Relaxed structures from a DFT study of these cases:
- W on In's site with added H near the interface of amorphous Al2O3 on amorphous In3GaZn2O8
- W on In's site near the interface of amorphous Al2O3 on amorphous In3GaZn2O8

They can include metastable forms and reference structures, such as a clean host or a free molecule. Learned potentials proposed many of the starting structures, and made any amorphous part.

A periodic cell (Al52Ga10In29O158WZn20, net moment 1 μB), relaxed in r2SCAN:
270
Lattice="11 0 0 0 11 0 0 0 26.1985" pbc="T T T"
O 7.546 9.485 0.234
O 0.338 10.069 0.2
In 8.22 3.541 0.413
In 2.556 3.752 0.648
O 5.527 7.163 0.59
Zn 3.605 0.345 0.784
Zn 6.964 0.255 0.819
O 9.222 5.206 0.991
Ga 5.723 5.28 1.045
O 5.973 3.203 1.14
In 3.459 7.464 1.111
In 9.399 9.113 1.083
O 1.309 7.737 1.155
O 3.849 5.227 1.414
In 0.096 6.024 1.435
Zn 0.042 2.433 1.63
O 9.174 2.257 1.702
O 3.272 9.675 1.734
O 3.286 2.047 1.906
Zn 1.337 9.724 1.964
O 1.031 3.994 2.27
O 5.846 0.135 2.409
O 9.448 7.503 2.411
O 0.855 0.8 2.55
O 8.851 10.545 2.548
O 6.522 5.642 2.743
Zn 8.454 5.751 2.707
In 5.329 2.138 2.79
O 3.93 7.267 3.17
Zn 4.123 5.204 3.425
Ga 10.317 0.11 3.507
Ga 2.326 1.553 3.467
Zn 8.866 2.758 3.528
O 0.569 6.519 3.621
O 0.236 9.454 3.634
In 4.275 9.461 3.58
O 7.163 1.995 3.93
O 9.435 4.535 4.009
Ga 10.199 7.745 4.126
In 7.256 10.718 4.122
O 4.7 3.534 4.203
O 6.162 8.93 4.17
O 3.518 0.371 4.27
In 0.64 4.443 4.329
Zn 2.309 7.133 4.309
O 10.057 1.539 4.59
In 6.411 6.902 4.578
O 2.65 5.3 4.831
O 1.772 2.589 4.89
O 8.544 7.147 5.019
O 2.951 8.724 5.234
Zn 1.186 9.512 5.372
In 6.302 2.899 5.619
O 8.835 10.201 5.557
O 6.831 5.016 5.701
O 6.285 0.509 5.925
O 10.86 8.114 5.912
Zn 4.256 0.527 6.045
In 8.946 5.026 6.058
In 3.141 3.907 6.201
O 0.092 4.845 6.328
O 5.19 6.982 6.312
In 9.165 1.086 6.451
Zn 1.197 1.582 6.517
O 4.508 2.391 6.633
O 8.126 2.979 6.757
In 8.88 8.444 6.832
O 1.264 10.652 6.881
Zn 0.381 6.575 7.085
In 3.862 8.258 7.149
Zn 5.858 5.507 7.345
O 10.645 1.902 7.553
O 4.299 10.318 7.648
O 2.114 2.854 7.745
O 9.347 6.464 7.669
O 1.792 7.753 7.914
In 6.428 10.818 7.917
O 7.175 8.838 7.994
O 4.17 4.733 8.111
Ga 0.934 9.469 8.222
O 8.335 0.6 8.364
In 3.975 2.571 8.72
O 10.178 9.159 8.815
O 5.907 1.68 8.932
In 7.759 2.775 8.855
O 6.811 4.866 8.992
In 0.372 3.043 9.079
Zn 8.654 5.604 9.25
O 4.398 8.04 9.319
O 9.446 3.86 9.708
In 3.954 10.161 9.833
Zn 2.261 7.531 9.866
In 6.557 8.198 9.874
O 1.832 9.675 9.858
In 9.248 0.051 10.142
O 3.212 1.128 10.101
In 4.874 5.197 10.075
O 10.792 1.399 10.439
O 1.854 3.678 10.42
O 8.451 7.191 10.45
Ga 10.144 8.026 10.351
O 6.01 10.197 10.471
Zn 1.403 0.442 10.646
O 0.533 6.87 10.646
O 4.648 3.254 10.751
Zn 5.964 1.7 10.949
O 7.929 1.668 10.879
O 3.254 6.372 11.158
O 5.858 6.488 11.443
O 9.901 9.507 11.526
Ga 3.023 2.633 11.577
In 9.261 2.918 11.818
In 1.426 5.237 11.83
O 3.657 9.303 12.037
Zn 7.875 6.338 12.164
O 2.089 1.099 12.415
W 4.419 7.497 12.353
O 10.869 3.935 12.465
O 7.979 4.5 12.621
Zn 5.672 10.418 12.629
O 5.232 1.26 12.711
O 5.974 8.533 12.819
O 2.867 3.969 12.868
O 9.972 1.389 13.317
Ga 9.924 8.975 13.295
O 8.631 7.625 13.457
In 2.304 9.795 13.511
Ga 0.774 1.491 13.626
O 0.668 8.418 13.711
O 3.674 7.186 13.909
O 0.893 5.692 13.978
Ga 5.879 2.047 14.22
Al 10.962 4.235 14.178
O 5.677 3.896 14.269
Al 7.53 4.192 14.297
Zn 3.831 4.422 14.375
O 7.683 2.4 14.518
In 7.129 8.509 14.614
O 6.424 10.476 14.629
O 1.168 0.015 14.688
O 0.934 2.901 14.774
O 9.405 9.895 14.838
Al 0.739 7.116 14.918
O 9.453 4.481 15.071
In 9.14 1.053 15.231
O 7.285 5.694 15.359
O 3.01 9.3 15.501
O 10.201 7.245 15.829
O 5.237 1.541 15.937
O 4.045 5.744 15.948
Al 3.653 7.608 15.915
O 5.603 7.665 15.939
Al 8.965 5.961 15.978
O 1.942 6.877 16.149
Al 6.164 0.047 16.267
O 3.012 3.508 16.296
Al 9.763 8.943 16.321
Al 1.836 10.478 16.286
Al 5.771 5.818 16.391
Al 1.236 2.62 16.536
O 8.081 8.424 16.639
O 10.399 2.041 16.716
Al 2.369 5.178 16.692
O 7.836 0.36 16.808
O 2.088 1.115 16.88
O 0.295 9.67 16.947
Al 4.539 2.844 16.966
O 0.645 4.324 17.029
O 5.742 4.152 17.225
Al 9.777 3.576 17.379
O 5.481 9.827 17.356
Al 6.53 8.255 17.495
O 8.878 5.157 17.554
O 8.043 2.866 17.826
O 3.825 7.765 17.849
O 6.594 6.402 17.965
Al 7.259 4.429 18.126
O 2.599 10.208 18.146
Al 7.909 1.211 18.354
O 2.53 5.32 18.444
Al 4.109 9.405 18.375
O 4.203 2.025 18.467
Al 2.536 1.124 18.711
Al 0.827 9.613 18.681
O 1.429 2.585 18.766
Al 2.699 6.968 18.968
Al 1.087 4.384 19.079
O 6.457 0.594 19.167
O 10.2 3.501 19.175
O 1.317 8.001 19.175
O 6.796 8.553 19.244
O 10.141 9.106 19.284
O 9.329 0.881 19.366
O 0.018 5.771 19.437
O 0.819 0.222 19.525
Al 10.884 1.855 19.511
Al 7.187 6.815 19.695
O 7.484 4.747 19.872
Al 9.416 5.05 19.947
Al 10.64 7.449 19.918
Al 5.065 1.548 19.98
O 8.899 6.824 20.03
O 4.512 9.367 20.146
Al 6.36 10.001 20.309
Al 9.453 10.359 20.277
O 3.333 0.87 20.393
O 3.42 6.794 20.558
O 1.812 4.326 20.891
O 5.91 6.401 20.869
O 5.904 2.839 20.968
O 7.95 10.228 21.082
O 0.433 1.917 21.247
Al 6.112 4.643 21.323
Al 4.811 7.768 21.329
O 5.543 0.374 21.389
Al 0.946 0.208 21.462
O 2.047 9.826 21.528
Al 3.768 10.48 21.5
O 9.819 4.651 21.625
Al 2.918 5.505 21.645
O 0.12 7.444 21.629
O 10.401 10.426 21.733
O 6.153 8.798 21.964
Al 1.341 3.112 22.086
O 4.337 4.578 22.191
Al 6.494 1.681 22.319
Al 1.67 8.173 22.396
Al 0.082 5.772 22.53
O 3.598 8.311 22.584
O 8.153 2.303 22.691
Al 7.526 9.592 22.676
O 7.157 4.868 22.823
O 1.864 6.319 22.8
O 2.736 2.427 22.993
Al 8.795 4.115 22.974
O 0.611 4.062 23.333
O 3.95 10.928 23.299
O 0.999 0.434 23.417
Al 10.428 10.021 23.436
Al 4.116 3.41 23.51
O 8.955 8.919 23.475
O 6.984 0.095 23.56
O 5.559 2.399 23.681
O 9.775 5.898 23.761
Al 2.625 0.88 23.885
O 0.718 8.822 23.858
O 4.967 6.451 24.015
Al 6.51 5.775 24.225
Al 4.103 7.913 24.217
Al 8.551 1.554 24.277
Al 9.205 7.391 24.423
Al 5.378 10.809 24.36
O 9.817 0.344 24.568
O 9.319 3.37 24.598
O 7.506 7.131 24.831
O 5.345 9.103 24.815
Al 0.048 3.859 24.974
O 3.976 3.398 25.288
O 2.775 8.038 25.343
Al 0.512 0.613 25.38
O 2.328 0.627 25.56
O 7.438 1.799 25.648
Al 5.657 2.592 25.588
O 6.55 4.617 25.559
Al 0.983 8.41 25.627
O 5.159 0.777 25.828
O 10.227 7.778 25.794
Al 6.512 8.226 25.832
O 0.434 2.339 25.86
O 0.998 4.965 25.964

A periodic cell (Al52Ga10In29O158WZn20, charge +2, net moment 1 μB), relaxed in r2SCAN:
270
Lattice="11 0 0 0 11 0 0 0 26.1985" pbc="T T T"
O 7.517 9.474 0.243
O 0.314 10.068 0.206
In 8.245 3.517 0.377
In 2.531 3.755 0.634
O 5.55 7.14 0.627
Zn 3.57 0.358 0.761
Zn 6.92 0.227 0.851
O 9.178 5.206 1.012
Ga 5.714 5.251 1.053
In 3.47 7.451 1.086
In 9.369 9.122 1.079
O 5.953 3.19 1.178
O 1.313 7.733 1.177
O 3.834 5.217 1.415
In 0.047 6.047 1.387
Zn 0.026 2.467 1.607
O 9.163 2.263 1.734
O 3.242 9.689 1.715
O 3.273 2.046 1.925
Zn 1.309 9.714 1.952
O 1.008 4.011 2.276
O 9.346 7.531 2.437
O 5.808 0.107 2.473
O 0.828 0.805 2.524
O 8.777 10.559 2.55
Zn 8.397 5.757 2.699
In 5.297 2.134 2.824
O 6.463 5.617 2.806
O 3.942 7.278 3.152
Ga 10.268 0.16 3.433
Ga 2.295 1.522 3.45
Zn 4.123 5.223 3.405
Zn 8.806 2.777 3.537
In 4.291 9.51 3.509
O 0.48 6.534 3.606
O 0.155 9.48 3.61
O 7.117 1.985 3.983
O 9.365 4.551 4.027
Zn 2.241 7.139 4.138
Ga 10.127 7.774 4.125
In 7.229 10.708 4.173
O 3.508 0.39 4.304
O 4.662 3.547 4.255
In 0.571 4.465 4.308
O 6.098 8.937 4.294
O 10.024 1.544 4.582
In 6.367 6.893 4.608
O 2.603 5.336 4.807
O 1.709 2.563 4.865
O 8.491 7.16 5.077
O 2.846 8.744 5.078
Zn 1.102 9.565 5.319
O 8.794 10.206 5.604
In 6.307 2.863 5.699
O 6.778 5.004 5.79
O 10.828 8.153 5.918
O 6.238 0.493 5.991
In 3.147 3.791 5.978
Zn 4.238 0.468 6.101
In 8.904 5.062 6.07
O 0.037 4.849 6.317
O 5.176 6.982 6.388
In 9.209 1.097 6.455
Zn 1.239 1.585 6.547
O 4.474 2.367 6.662
O 8.19 2.989 6.759
In 3.736 8.265 6.898
In 8.838 8.465 6.862
O 1.442 10.64 6.851
Zn 0.361 6.592 7.026
Zn 5.816 5.495 7.426
O 10.725 1.707 7.676
O 2.111 2.998 7.684
O 9.378 6.519 7.696
O 4.318 10.118 7.708
O 1.834 7.774 7.908
In 6.416 10.845 7.996
O 7.247 8.877 8.17
Ga 0.987 9.537 8.213
O 8.346 0.614 8.337
O 4.295 4.787 8.418
In 3.949 2.645 8.738
O 10.226 9.237 8.817
O 5.952 1.828 8.861
In 7.847 2.778 8.866
O 6.994 4.873 9.042
In 0.432 3.074 9.066
Zn 8.822 5.619 9.286
O 9.543 3.856 9.702
O 3.197 1.042 9.866
Zn 1.99 7.532 9.86
O 1.828 9.62 9.899
In 3.957 10.097 9.898
In 9.384 0.114 10.041
In 5.285 4.962 10.244
O 4.762 7.951 10.178
In 6.805 8.497 10.169
Ga 10.096 8.102 10.341
O 6.028 10.466 10.29
O 1.879 3.793 10.422
O 10.876 1.444 10.487
O 0.306 6.764 10.537
O 8.445 7.18 10.538
Zn 1.512 0.518 10.654
O 8.001 1.648 10.832
O 4.665 3.102 10.846
Zn 6.004 1.495 10.894
O 2.863 6.829 11.42
O 9.845 9.555 11.513
Ga 3.003 2.832 11.652
In 9.323 2.813 11.859
In 1.314 5.305 11.864
O 5.484 5.999 12.026
O 3.768 9.5 12.102
W 4.446 7.479 12.162
Zn 8.32 6.254 12.28
O 2.173 1.309 12.361
O 10.87 3.913 12.495
O 6.152 8.467 12.474
O 8.022 4.462 12.585
O 5.37 1.206 12.73
O 2.907 4.23 12.847
Zn 5.548 10.345 12.846
O 10.058 1.325 13.324
Ga 9.97 9.098 13.311
O 8.742 7.674 13.47
Ga 0.864 1.492 13.626
In 2.403 9.642 13.599
O 0.678 8.42 13.692
O 3.862 7.492 13.863
O 0.784 5.733 13.954
Ga 5.937 2.062 14.211
Al 10.963 4.224 14.217
O 5.742 3.894 14.27
Al 7.583 4.199 14.294
Zn 3.938 4.527 14.338
O 7.753 2.393 14.468
O 1.292 0.003 14.629
In 7.118 8.352 14.58
O 6.345 10.276 14.656
O 0.97 2.906 14.775
Al 0.713 7.132 14.93
O 9.446 9.937 14.864
O 9.427 4.501 15.046
In 9.191 1.07 15.252
O 7.307 5.761 15.31
O 3.051 9.322 15.584
O 5.278 1.516 15.903
O 4.082 5.772 15.887
O 10.211 7.261 15.869
Al 3.692 7.631 15.91
Al 8.977 5.975 16.005
O 5.626 7.667 15.955
O 1.98 6.873 16.08
O 3.042 3.523 16.288
Al 9.764 8.964 16.349
Al 1.861 10.498 16.298
Al 6.163 10.995 16.257
Al 5.798 5.825 16.395
Al 1.268 2.642 16.552
O 8.085 8.42 16.619
O 10.421 2.054 16.712
Al 2.39 5.183 16.671
O 7.832 0.353 16.777
O 2.111 1.13 16.868
Al 4.564 2.829 16.938
O 0.313 9.696 16.934
O 0.649 4.343 16.994
O 5.769 4.15 17.189
Al 9.783 3.566 17.41
O 5.494 9.816 17.383
O 8.875 5.139 17.547
Al 6.553 8.261 17.511
O 8.051 2.848 17.828
O 3.833 7.757 17.845
O 6.61 6.398 17.966
Al 7.264 4.41 18.139
O 2.609 10.221 18.153
Al 7.91 1.19 18.343
O 4.227 2.019 18.444
O 2.537 5.326 18.421
Al 4.111 9.397 18.384
Al 2.554 1.127 18.705
O 1.435 2.59 18.74
Al 0.837 9.615 18.677
Al 2.709 6.965 18.969
Al 1.111 4.387 19.09
O 6.468 0.582 19.174
O 10.208 3.494 19.187
O 1.325 7.999 19.162
O 9.337 0.862 19.347
O 6.818 8.546 19.258
O 10.144 9.098 19.259
O 0.029 5.76 19.446
O 0.828 0.22 19.523
Al 10.891 1.844 19.509
Al 7.199 6.805 19.706
O 7.489 4.741 19.878
Al 10.651 7.444 19.916
Al 5.075 1.545 19.967
Al 9.426 5.043 19.971
O 8.912 6.815 20.032
O 4.52 9.361 20.153
Al 6.369 9.995 20.32
Al 9.453 10.344 20.268
O 3.352 0.874 20.381
O 3.429 6.783 20.555
O 1.837 4.312 20.88
O 5.918 6.399 20.881
O 5.893 2.844 20.963
O 7.958 10.221 21.095
O 0.441 1.909 21.242
Al 6.104 4.644 21.334
Al 4.814 7.768 21.326
O 5.55 0.373 21.398
Al 0.944 0.198 21.458
O 2.062 9.83 21.54
Al 3.779 10.489 21.499
Al 2.926 5.501 21.65
O 0.13 7.44 21.627
O 9.809 4.644 21.65
O 10.407 10.401 21.723
O 6.152 8.799 21.979
Al 1.357 3.1 22.078
O 4.342 4.577 22.213
Al 6.468 1.693 22.306
Al 1.675 8.162 22.399
Al 0.089 5.767 22.544
O 3.6 8.284 22.589
O 8.137 2.264 22.688
Al 7.537 9.574 22.684
O 7.156 4.841 22.834
O 1.869 6.31 22.803
O 2.744 2.405 22.989
Al 8.773 4.04 22.96
O 0.629 4.048 23.323
O 3.954 10.915 23.31
O 0.982 0.422 23.421
Al 10.433 10.005 23.429
Al 4.112 3.397 23.521
O 8.962 8.899 23.489
O 7.009 0.079 23.599
O 5.557 2.383 23.697
O 9.839 5.898 23.812
Al 2.615 0.86 23.879
O 0.716 8.806 23.87
O 4.973 6.432 24.076
Al 6.518 5.747 24.241
Al 4.101 7.894 24.218
Al 8.466 1.445 24.263
Al 9.22 7.376 24.44
Al 5.379 10.792 24.375
O 9.799 0.316 24.568
O 9.3 3.362 24.593
O 7.52 7.101 24.847
O 5.338 9.084 24.829
Al 0.025 3.871 24.945
O 3.967 3.38 25.303
O 2.77 8.028 25.349
Al 0.485 0.619 25.367
O 2.301 0.631 25.555
Al 5.649 2.583 25.609
O 6.543 4.58 25.579
Al 0.98 8.408 25.633
O 7.423 1.775 25.676
O 10.227 7.758 25.838
Al 6.509 8.195 25.829
O 5.155 0.758 25.853
O 0.413 2.349 25.855
O 0.973 4.963 25.964

A periodic cell (Al52Ga10In29O158WZn20, charge +2, net moment 1 μB), relaxed in r2SCAN:
270
Lattice="11 0 0 0 11 0 0 0 26.1985" pbc="T T T"
O 0.33 10.065 0.221
O 7.536 9.473 0.262
In 8.245 3.516 0.403
In 2.555 3.75 0.647
O 5.545 7.152 0.63
Zn 6.92 0.233 0.816
Zn 3.591 0.338 0.777
O 9.219 5.184 1.025
Ga 5.732 5.267 1.058
In 3.472 7.452 1.113
In 9.395 9.113 1.086
O 5.978 3.198 1.167
O 1.322 7.732 1.177
O 3.854 5.215 1.435
In 0.084 6.035 1.417
Zn 0.051 2.437 1.623
O 9.186 2.237 1.72
O 3.275 9.674 1.747
O 3.299 2.038 1.923
Zn 1.339 9.712 1.962
O 1.041 3.987 2.285
O 9.441 7.499 2.425
O 5.846 0.11 2.454
O 0.863 0.798 2.56
O 8.852 10.521 2.588
Zn 8.448 5.741 2.718
In 5.333 2.126 2.801
O 6.515 5.629 2.786
O 3.954 7.263 3.183
Zn 4.124 5.185 3.426
Ga 10.329 0.116 3.496
Ga 2.335 1.541 3.467
Zn 8.872 2.744 3.531
O 0.57 6.519 3.638
O 0.241 9.453 3.646
In 4.296 9.466 3.567
O 7.166 1.981 3.951
O 9.434 4.519 4.028
Ga 10.202 7.749 4.125
In 7.269 10.703 4.142
O 4.694 3.517 4.238
O 3.523 0.363 4.293
In 0.641 4.444 4.325
Zn 2.317 7.126 4.279
O 6.15 8.933 4.254
O 10.053 1.516 4.615
In 6.402 6.894 4.584
O 2.655 5.298 4.848
O 1.768 2.574 4.892
O 8.543 7.134 5.033
O 2.957 8.711 5.231
Zn 1.198 9.509 5.36
In 6.321 2.883 5.635
O 8.829 10.178 5.596
O 6.838 5 5.722
O 10.861 8.116 5.923
Zn 4.3 0.513 6.043
O 6.329 0.508 5.978
In 3.157 3.849 6.149
In 8.953 5.025 6.058
O 0.095 4.827 6.336
O 5.194 6.957 6.333
In 9.154 1.066 6.463
Zn 1.18 1.571 6.506
O 4.529 2.374 6.655
O 8.14 2.969 6.781
In 8.88 8.42 6.828
O 1.291 10.642 6.875
Zn 0.399 6.565 7.05
In 3.868 8.253 7.118
Zn 5.846 5.467 7.346
O 10.646 1.852 7.583
O 4.308 10.297 7.631
O 2.12 2.842 7.73
O 9.367 6.456 7.676
O 1.805 7.749 7.896
O 7.177 8.781 7.99
In 6.435 10.785 7.971
O 4.178 4.722 8.144
Ga 0.947 9.461 8.203
O 8.343 0.566 8.381
In 3.975 2.574 8.724
O 10.198 9.17 8.811
O 5.923 1.698 8.937
In 7.771 2.763 8.865
O 6.825 4.866 9.002
In 0.387 3.029 9.073
Zn 8.675 5.587 9.245
O 4.372 8.036 9.312
O 9.456 3.843 9.699
Zn 2.279 7.509 9.833
O 1.844 9.668 9.843
In 3.959 10.15 9.803
In 6.551 8.164 9.856
In 9.301 0.068 10.124
O 3.246 1.107 10.091
In 4.897 5.158 10.094
Ga 10.156 8.036 10.335
O 6.037 10.184 10.288
O 10.837 1.389 10.437
O 1.873 3.669 10.405
O 8.461 7.206 10.415
Zn 1.445 0.442 10.636
O 0.542 6.878 10.614
O 4.658 3.23 10.766
Zn 5.975 1.647 10.939
O 7.951 1.645 10.872
O 3.268 6.354 11.143
O 5.872 6.577 11.326
O 9.878 9.523 11.495
Ga 3.033 2.637 11.592
In 9.24 2.918 11.84
In 1.434 5.233 11.816
O 3.666 9.362 12.044
Zn 7.915 6.358 12.138
W 4.401 7.547 12.289
O 2.098 1.107 12.409
O 10.863 3.944 12.425
O 7.93 4.518 12.542
O 5.247 1.273 12.709
O 5.966 8.574 12.753
Zn 5.599 10.442 12.814
O 2.873 3.982 12.861
O 9.971 1.386 13.295
Ga 9.904 9.024 13.283
O 8.611 7.676 13.4
In 2.29 9.801 13.521
Ga 0.771 1.503 13.62
O 0.65 8.44 13.656
O 3.683 7.19 13.837
O 0.885 5.721 13.92
Al 10.956 4.262 14.142
Ga 5.874 2.11 14.215
O 5.672 3.947 14.227
Al 7.535 4.243 14.251
Zn 3.809 4.438 14.395
O 7.688 2.437 14.455
In 7.106 8.47 14.614
O 1.165 0.03 14.679
O 0.922 2.926 14.746
O 6.396 10.439 14.661
O 9.397 9.926 14.824
O 9.412 4.55 14.938
Al 0.723 7.137 14.879
In 9.122 1.084 15.225
O 7.268 5.76 15.304
O 3 9.306 15.481
O 10.181 7.271 15.776
O 5.234 1.564 15.91
O 4.032 5.771 15.938
Al 8.958 5.972 15.937
Al 3.637 7.624 15.943
O 5.58 7.688 15.934
O 1.923 6.889 16.112
Al 6.147 0.062 16.284
O 3.006 3.531 16.272
Al 9.751 8.964 16.31
Al 1.83 10.494 16.293
Al 5.765 5.838 16.377
Al 1.218 2.641 16.517
O 8.066 8.447 16.622
O 10.379 2.071 16.683
Al 2.34 5.194 16.69
O 7.822 0.39 16.796
O 2.073 1.139 16.867
O 0.285 9.682 16.936
Al 4.531 2.863 16.957
O 0.626 4.338 17.002
O 5.75 4.165 17.186
Al 9.769 3.572 17.425
O 5.466 9.838 17.363
O 8.864 5.145 17.488
Al 6.526 8.272 17.5
O 8.037 2.87 17.848
O 3.803 7.779 17.849
O 6.592 6.415 17.95
Al 7.255 4.44 18.116
O 2.589 10.221 18.122
Al 7.905 1.214 18.364
O 2.512 5.332 18.436
Al 4.097 9.417 18.389
O 4.202 2.04 18.453
Al 2.528 1.139 18.705
Al 0.813 9.62 18.678
O 1.415 2.597 18.762
Al 2.69 6.974 18.98
Al 1.09 4.392 19.109
O 6.45 0.594 19.166
O 10.193 3.506 19.199
O 1.311 8.011 19.176
O 6.792 8.558 19.247
O 10.133 9.11 19.279
O 9.331 0.88 19.365
O 0.009 5.772 19.447
O 0.822 0.225 19.528
Al 10.883 1.857 19.533
Al 7.185 6.818 19.697
O 7.485 4.765 19.861
Al 10.637 7.455 19.928
Al 5.064 1.559 19.973
Al 9.411 5.057 19.986
O 8.896 6.831 20.039
O 4.506 9.372 20.154
Al 6.357 10.005 20.32
Al 9.449 10.358 20.282
O 3.341 0.876 20.377
O 3.417 6.793 20.562
O 1.82 4.324 20.897
O 5.908 6.408 20.876
O 5.899 2.853 20.965
O 7.947 10.232 21.092
O 0.439 1.914 21.259
Al 6.103 4.654 21.335
Al 4.806 7.774 21.332
O 5.543 0.387 21.395
Al 0.943 0.203 21.472
O 2.058 9.834 21.546
Al 3.773 10.499 21.501
O 0.124 7.444 21.638
O 9.814 4.649 21.653
Al 2.919 5.509 21.66
O 10.4 10.416 21.738
O 6.145 8.809 21.973
Al 1.352 3.108 22.096
O 4.338 4.584 22.212
Al 6.482 1.697 22.314
Al 1.674 8.17 22.408
Al 0.085 5.771 22.552
O 3.597 8.289 22.598
O 8.146 2.29 22.697
Al 7.53 9.584 22.683
O 7.157 4.86 22.834
O 1.863 6.317 22.815
O 2.743 2.417 23.002
Al 8.786 4.083 22.985
O 0.623 4.057 23.341
O 3.955 10.923 23.308
O 0.991 0.43 23.432
Al 10.426 10.009 23.441
Al 4.115 3.408 23.524
O 8.955 8.906 23.488
O 7.001 0.09 23.585
O 5.561 2.396 23.696
O 9.801 5.891 23.799
Al 2.623 0.869 23.891
O 0.718 8.816 23.875
O 4.971 6.438 24.073
Al 6.518 5.761 24.244
Al 4.104 7.903 24.228
Al 8.508 1.494 24.272
Al 9.213 7.382 24.44
Al 5.381 10.8 24.368
O 9.808 0.323 24.581
O 9.316 3.356 24.609
O 5.347 9.094 24.832
O 7.516 7.114 24.855
Al 0.043 3.857 24.971
O 3.979 3.389 25.307
Al 0.502 0.609 25.378
O 2.779 8.035 25.363
O 2.32 0.615 25.567
Al 5.661 2.592 25.602
O 6.558 4.597 25.581
Al 0.988 8.406 25.638
O 7.432 1.784 25.668
O 5.162 0.765 25.848
O 10.234 7.762 25.824
Al 6.512 8.209 25.842
O 0.439 2.338 25.867
O 0.993 4.958 25.978
